Relaxed surfaces of LaBi3Se6 (P21/m)

Miller indices refer to the conventional cell with roughly a = 11.8 Å, b = 4.2 Å, c = 11.6 Å, beta = 90.5°. A slab's termination, or an adsorbate's site, needn't be the most stable one. Unless it was free, the lattice is the bulk crystal's, which may come from another functional.

A (101) slab (12 Bi, 4 La and 24 Se atoms), relaxed in r2SCAN+rVV10:
40
Lattice="4.1576 0 0 0 16.6276 0 0 0 32.7076" pbc="T T F"
Se 3.118 16.003 8.7
Se 1.039 11.68 8.759
Se 3.118 3.188 9.45
Bi 1.039 4.909 10.036
Bi 3.118 13.14 9.973
Bi 1.039 0.378 10.252
Se 3.118 7.341 10.857
La 1.039 9.462 10.982
Se 1.039 14.706 11.759
Se 3.118 11.291 12.069
Se 1.039 4.586 12.7
Se 3.118 1.185 12.818
La 3.118 6.473 13.932
Se 1.039 8.686 13.933
Bi 3.118 15.301 13.893
Bi 1.039 2.179 14.729
Bi 3.118 10.757 14.916
Se 1.039 12.679 14.904
Se 1.039 16.113 15.683
Se 1.039 5.08 15.86
Se 3.118 2.181 16.848
Se 3.118 7.776 17.024
Se 3.118 11.21 17.804
Bi 1.039 13.132 17.791
Bi 3.118 5.083 17.978
La 1.039 0.788 18.776
Bi 1.039 8.588 18.815
Se 3.118 15.204 18.774
Se 1.039 6.077 19.89
Se 3.118 2.675 20.007
Se 1.039 12.598 20.639
Se 3.118 9.183 20.948
La 3.118 14.428 21.725
Se 1.039 16.548 21.851
Bi 3.118 6.884 22.456
Bi 3.118 2.353 22.672
Bi 1.039 10.75 22.735
Se 1.039 4.073 23.257
Se 3.118 12.209 23.948
Se 1.039 7.886 24.008

A (100) slab (6 Bi, 2 La and 12 Se atoms), relaxed in r2SCAN+rVV10 with the first 6 atoms held:
20
Lattice="4.1576 0 0 0 11.437 0 0 0 26.6644" pbc="T T F"
Se 3.118 4.677 11.667
Bi 3.118 0.179 12.274
Se 1.039 2.007 12.818
Se 3.118 7.323 13.527
La 1.039 5.137 14.054
Se 1.039 10.433 14.656
Se 3.118 8.855 7.675
Bi 1.039 10.523 8.511
Se 1.039 5.951 8.718
Se 3.118 1.212 9.645
Bi 3.118 7.217 10.071
Bi 1.039 3.245 10.308
Se 1.039 9.629 11.019
Se 3.118 3.461 15.492
Bi 3.118 8.873 15.772
Se 1.039 6.756 16.823
Bi 1.039 1.243 16.945
La 3.118 4.876 17.95
Se 3.118 11.218 18.021
Se 1.039 3.161 19.041

A (10-1) slab (12 Bi, 4 La and 24 Se atoms), relaxed in r2SCAN+rVV10:
40
Lattice="4.1576 0 0 0 16.1474 0 0 0 33.6552" pbc="T T F"
Se 3.118 11.958 9.187
Se 1.039 7.743 9.424
Se 1.039 4.391 9.716
Bi 3.118 2.443 10.102
Bi 1.039 10.332 10.346
Se 1.039 0.371 10.997
La 3.118 6.432 11.173
Bi 3.118 13.87 11.353
Se 3.118 9.283 12.262
Se 1.039 12.528 12.628
Se 3.118 3.212 12.656
Bi 1.039 1.399 13.563
Se 1.039 6.456 13.576
Se 3.118 15.379 13.989
La 1.039 9.527 14.389
Se 3.118 11.679 15.419
Bi 1.039 13.799 15.412
Bi 3.118 5.68 15.697
Se 3.118 2.728 15.971
Se 3.118 8.457 16.298
Se 1.039 15.981 17.358
Se 1.039 5.563 17.684
Bi 1.039 2.61 17.958
Bi 3.118 10.639 18.243
Se 1.039 12.758 18.237
La 3.118 14.911 19.266
Se 1.039 9.059 19.667
Se 3.118 1.834 20.079
Bi 3.118 6.891 20.093
Se 1.039 5.078 20.999
Se 3.118 11.909 21.027
Se 1.039 15.155 21.393
Bi 1.039 10.568 22.302
La 1.039 1.858 22.483
Se 3.118 7.919 22.658
Bi 3.118 14.106 23.31
Bi 1.039 5.848 23.554
Se 3.118 3.9 23.94
Se 3.118 0.547 24.231
Se 1.039 12.48 24.468

A (311) slab (36 Bi, 12 La and 72 Se atoms), relaxed in r2SCAN+rVV10 with the first 34 atoms held:
120
Lattice="12.1692 0 0 3.9379 16.6693 0 0 0 34.7806" pbc="T T F"
Bi 8.158 0.849 15.188
Se 10.74 2.677 15.223
La 4.473 8.949 15.173
Se 12.498 14.168 15.156
Se 3.961 15.595 15.33
Se 9.668 16.192 15.738
Bi 8.739 10.658 15.959
Bi 13.209 11.597 16.072
Se 12.28 6.063 16.292
Se 5.817 6.66 16.7
Se 7.27 2.909 16.807
Bi 9.852 4.736 16.842
Se 9.45 8.087 16.874
La 5.306 13.306 16.857
Bi 4.54 1.714 17.334
Se 6.448 16.262 17.288
Bi 12.05 1.096 17.447
Se 2.368 9.071 17.352
Se 5.99 10.408 17.429
Se 1.91 3.217 17.492
La 3.052 6.173 17.923
Se 11.077 11.392 17.907
Bi 10.675 14.743 17.938
Se 13.258 16.571 17.973
Se 14.71 12.82 18.081
Se 8.248 13.416 18.488
Bi 7.319 7.883 18.709
Bi 11.788 8.821 18.822
Se 10.859 3.287 19.043
Se 4.397 3.884 19.45
Se 5.85 0.133 19.558
Bi 8.432 1.961 19.593
Se 8.03 5.312 19.624
La 3.886 10.53 19.608
Bi 1.61 2.899 8.17
Se 2.951 0.714 9.046
Bi 4.162 10.038 9.192
Se 6.22 11.756 9.18
Se 11.42 2.814 9.415
Se 13.601 8.239 9.592
Se 3.062 4.477 9.695
Bi 11.202 6.289 10.037
La 7.393 14.498 9.961
Se 8.687 5.006 10.235
Se 2.892 11.833 10.626
Bi 12.162 0.431 10.747
Se 8.727 12.214 11.164
Se 10.117 8.423 11.299
Bi 12.788 10.519 11.326
La 4.233 2.261 11.404
Se 4.969 8.741 11.458
Se 12.324 13.371 11.459
Bi 2.71 6.867 11.649
Se 5.363 5.13 11.872
Bi 7.617 7.071 11.921
Se 5.266 14.587 11.871
Se 8.917 16.024 11.928
Se 9.886 0.192 12.171
La 5.945 11.635 12.308
Bi 9.571 3.491 12.44
Se 12.238 5.482 12.41
Se 1.507 1.69 12.56
Se 7.139 2.307 12.986
Bi 10.161 13.452 13.094
Bi 14.526 14.341 13.317
Se 13.793 8.912 13.441
Se 7.211 9.346 13.927
Se 8.764 5.653 14.04
Bi 11.268 7.707 13.964
Se 10.857 10.778 14.15
La 6.772 16.015 14.101
Se 3.912 2.354 14.525
Bi 5.841 4.534 14.532
Se 3.799 11.823 14.55
Se 7.365 13.13 14.673
Bi 1.349 3.956 14.845
Se 3.274 6.032 14.761
Bi 7.009 15.523 19.936
Se 5.085 13.447 20.02
Se 13.162 6.349 20.108
Se 4.56 7.656 20.231
Bi 14.686 14.945 20.248
Se 0.509 0.456 20.256
Se 9.67 8.702 20.631
La 1.587 3.464 20.68
Se 11.763 13.826 20.74
Bi 9.26 11.772 20.817
Se 13.317 10.134 20.853
Se 6.734 10.567 21.34
Bi 6.002 5.139 21.464
Bi 10.366 6.028 21.687
Se 9.45 0.503 21.794
Se 2.914 1.12 22.22
Bi 10.957 15.988 22.34
Se 8.289 13.997 22.37
La 2.413 7.844 22.473
Se 6.703 2.618 22.61
Se 11.611 3.455 22.852
Se 3.093 4.892 22.909
Bi 12.911 12.408 22.86
Se 15.164 14.349 22.909
Bi 5.649 12.612 23.131
Se 8.203 6.108 23.321
Se 3.39 10.738 23.323
La 0.188 0.549 23.377
Bi 7.74 8.961 23.455
Se 10.41 11.056 23.481
Se 11.801 7.265 23.617
Bi 4.428 2.379 24.034
Se 5.466 7.647 24.155
Se 11.841 14.473 24.546
Bi 9.326 13.19 24.743
La 13.135 4.981 24.82
Se 5.296 15.003 25.085
Se 6.926 11.24 25.189
Se 9.107 16.666 25.365
Se 2.139 7.723 25.601
Bi 4.197 9.441 25.589
Se 1.47 2.096 25.734
Bi 6.749 16.58 26.61

A (012) slab (24 Bi, 8 La and 48 Se atoms), relaxed in r2SCAN+rVV10 with the first 28 atoms held:
80
Lattice="11.7389 0 0 0.3352 14.1362 0 0 0 29.1122" pbc="T T F"
Se 9.31 11.13 12.29
Se 10.204 0.348 12.421
Bi 5.558 10.796 12.533
Se 5.25 3.366 12.796
Se 6.489 13.752 12.954
Bi 6.181 6.323 13.217
Se 1.2 2.634 13.329
Se 2.429 5.988 13.46
La 7.831 1.999 13.791
Se 7.385 8.74 14.029
Bi 1.939 8.701 14.057
Se 8.421 4.977 14.196
Bi 11.455 5.028 14.159
Se 0.687 11.565 14.544
Se 11.052 7.999 14.568
Se 2.982 0.451 14.917
Bi 11.687 0.4 14.954
Se 4.354 10.824 15.083
Bi 9.8 10.863 15.055
La 3.573 3.429 15.321
Se 9.31 13.576 15.653
Se 10.204 2.794 15.783
Bi 5.558 13.242 15.896
Se 5.25 5.812 16.159
Se 6.154 2.062 16.316
Bi 6.181 8.768 16.579
Se 1.2 5.08 16.691
Se 2.429 8.434 16.822
Se 0.631 6.608 7.879
Se 3.166 9.727 8.056
Bi 0.323 9.315 8.432
Se 4.31 5.889 8.477
Bi 9.843 5.976 8.875
Se 9.263 8.578 9.003
Se 10.409 12.197 8.966
La 4.011 12.413 8.969
Bi 5.379 8.253 9.222
Se 5.248 0.776 9.384
Se 6.497 11.192 9.701
Se 1.318 0.196 9.857
Se 2.416 3.402 9.855
Bi 5.952 3.708 10.123
Bi 2.171 6.057 10.328
La 8.103 13.569 10.435
Se 7.277 6.213 10.642
Se 8.345 2.463 10.727
Bi 11.737 2.454 10.803
Se 0.664 9.152 11.115
Se 11.103 5.532 11.223
Bi 11.842 12.244 11.217
Se 4.333 8.362 11.723
Se 3.271 12.088 11.729
La 3.531 0.935 11.908
Bi 9.813 8.418 11.88
La 7.873 4.493 17.204
Bi 1.925 11.147 17.232
Se 8.468 7.476 17.384
Se 7.406 11.202 17.389
Bi 11.636 7.321 17.895
Se 0.636 14.032 17.89
Se 11.075 10.413 17.997
Bi 11.405 2.975 18.31
Se 3.059 2.965 18.385
Se 4.462 13.351 18.47
La 3.636 5.995 18.677
Bi 9.568 13.507 18.785
Bi 5.452 1.72 18.989
Se 8.988 2.026 19.258
Se 10.086 5.232 19.255
Se 5.242 8.373 19.411
Se 6.156 4.652 19.728
Bi 6.36 11.312 19.89
La 7.728 7.151 20.143
Se 1.33 7.367 20.146
Se 2.476 10.986 20.109
Bi 1.896 13.588 20.237
Se 7.429 13.675 20.635
Bi 11.416 10.25 20.68
Se 8.573 9.837 21.057
Se 11.108 12.957 21.233

A (012) slab (36 Bi, 12 La and 72 Se atoms), relaxed in r2SCAN+rVV10 with the first 28 atoms held:
120
Lattice="11.7389 0 0 0.3352 14.1362 0 0 0 35.8367" pbc="T T F"
Se 9.31 13.576 15.653
Se 10.204 2.794 15.783
Bi 5.558 13.242 15.896
Se 5.25 5.812 16.159
Se 6.154 2.062 16.316
Bi 6.181 8.768 16.579
Se 1.2 5.08 16.691
Se 2.429 8.434 16.822
La 7.831 4.445 17.153
Bi 1.939 11.147 17.419
Se 7.385 11.186 17.391
Bi 11.455 7.473 17.521
Se 8.421 7.422 17.558
Se 11.052 10.445 17.93
Se 0.687 14.011 17.907
Bi 11.687 2.846 18.316
Se 2.982 2.897 18.279
Se 4.354 13.27 18.446
Bi 9.8 13.309 18.417
La 3.573 5.874 18.684
Se 8.975 1.885 19.015
Se 10.204 5.239 19.146
Bi 5.223 1.551 19.258
Se 5.25 8.258 19.521
Se 6.154 4.507 19.678
Bi 6.181 11.214 19.941
Se 1.2 7.525 20.053
Se 2.429 10.88 20.184
Se 0.683 6.702 7.816
Se 3.099 9.85 7.97
Se 4.418 5.937 8.4
Bi 0.469 9.474 8.363
Bi 9.938 6.025 8.825
Se 9.205 8.602 8.963
Se 10.453 12.247 8.972
La 3.978 12.425 9.006
Se 5.262 0.784 9.391
Bi 5.769 8.025 9.4
Se 2.44 3.457 9.74
Se 6.508 11.201 9.71
Se 1.348 0.213 9.904
Bi 5.917 3.604 10.12
Bi 2.24 6.121 10.183
La 8.148 13.586 10.438
Se 8.354 2.489 10.668
Bi 0.06 2.543 10.767
Se 7.356 6.136 10.753
Se 0.683 9.215 11.078
Se 11.166 5.594 11.182
Bi 11.825 12.285 11.261
Se 4.38 8.384 11.697
Bi 9.82 8.498 11.711
Se 3.299 12.078 11.779
La 3.546 0.931 11.951
Se 9.274 11.151 12.338
Se 10.193 0.419 12.396
Bi 5.631 10.836 12.46
Se 5.257 3.331 12.786
Se 6.522 13.759 12.962
Se 1.191 2.606 13.282
Bi 6.177 6.372 13.339
Se 2.432 5.923 13.392
La 7.888 1.987 13.746
Bi 2.018 8.564 14.069
Se 7.424 8.708 14.052
Se 8.404 4.958 14.194
Bi 11.505 5.042 14.199
Se 11.095 7.995 14.516
Se 0.717 11.561 14.584
Bi 11.674 0.258 14.95
Se 2.981 0.472 14.923
Bi 9.854 10.891 15.089
Se 4.372 10.813 15.186
La 3.543 3.438 15.34
La 7.861 6.881 20.497
Bi 1.885 13.564 20.748
Se 7.367 13.642 20.651
Se 8.423 9.848 20.913
Bi 11.469 10.061 20.887
Se 0.309 2.324 21.32
Se 11.021 12.894 21.253
Bi 11.637 5.277 21.638
Se 3 5.361 21.643
Se 3.98 1.611 21.785
Bi 9.385 1.755 21.768
La 3.516 8.333 22.091
Se 8.972 4.396 22.444
Bi 5.227 3.947 22.498
Se 10.213 7.713 22.555
Se 5.217 10.696 22.874
Se 6.147 6.988 23.05
Se 1.211 9.9 23.44
Bi 6.108 13.62 23.376
Se 2.465 13.304 23.499
La 7.858 9.388 23.886
Bi 1.583 1.821 24.126
Se 7.024 1.936 24.139
Se 8.44 12.378 24.057
Bi 11.653 12.171 24.576
Se 0.238 4.725 24.655
Se 10.721 1.104 24.758
Se 4.048 4.183 25.084
Bi 11.344 7.776 25.07
Se 3.049 7.83 25.169
La 3.591 10.869 25.399
Bi 9.163 4.198 25.654
Bi 5.487 6.715 25.716
Se 10.056 10.107 25.932
Se 8.964 6.862 26.096
Se 5.231 13.254 26.127
Bi 5.635 2.294 26.437
Se 6.142 9.535 26.446
La 7.761 12.03 26.831
Se 2.198 1.717 26.874
Se 1.286 12.209 26.865
Bi 1.466 4.294 27.012
Se 6.986 4.383 27.437
Bi 10.935 0.845 27.473
Se 8.304 0.47 27.866
Se 10.72 3.617 28.021
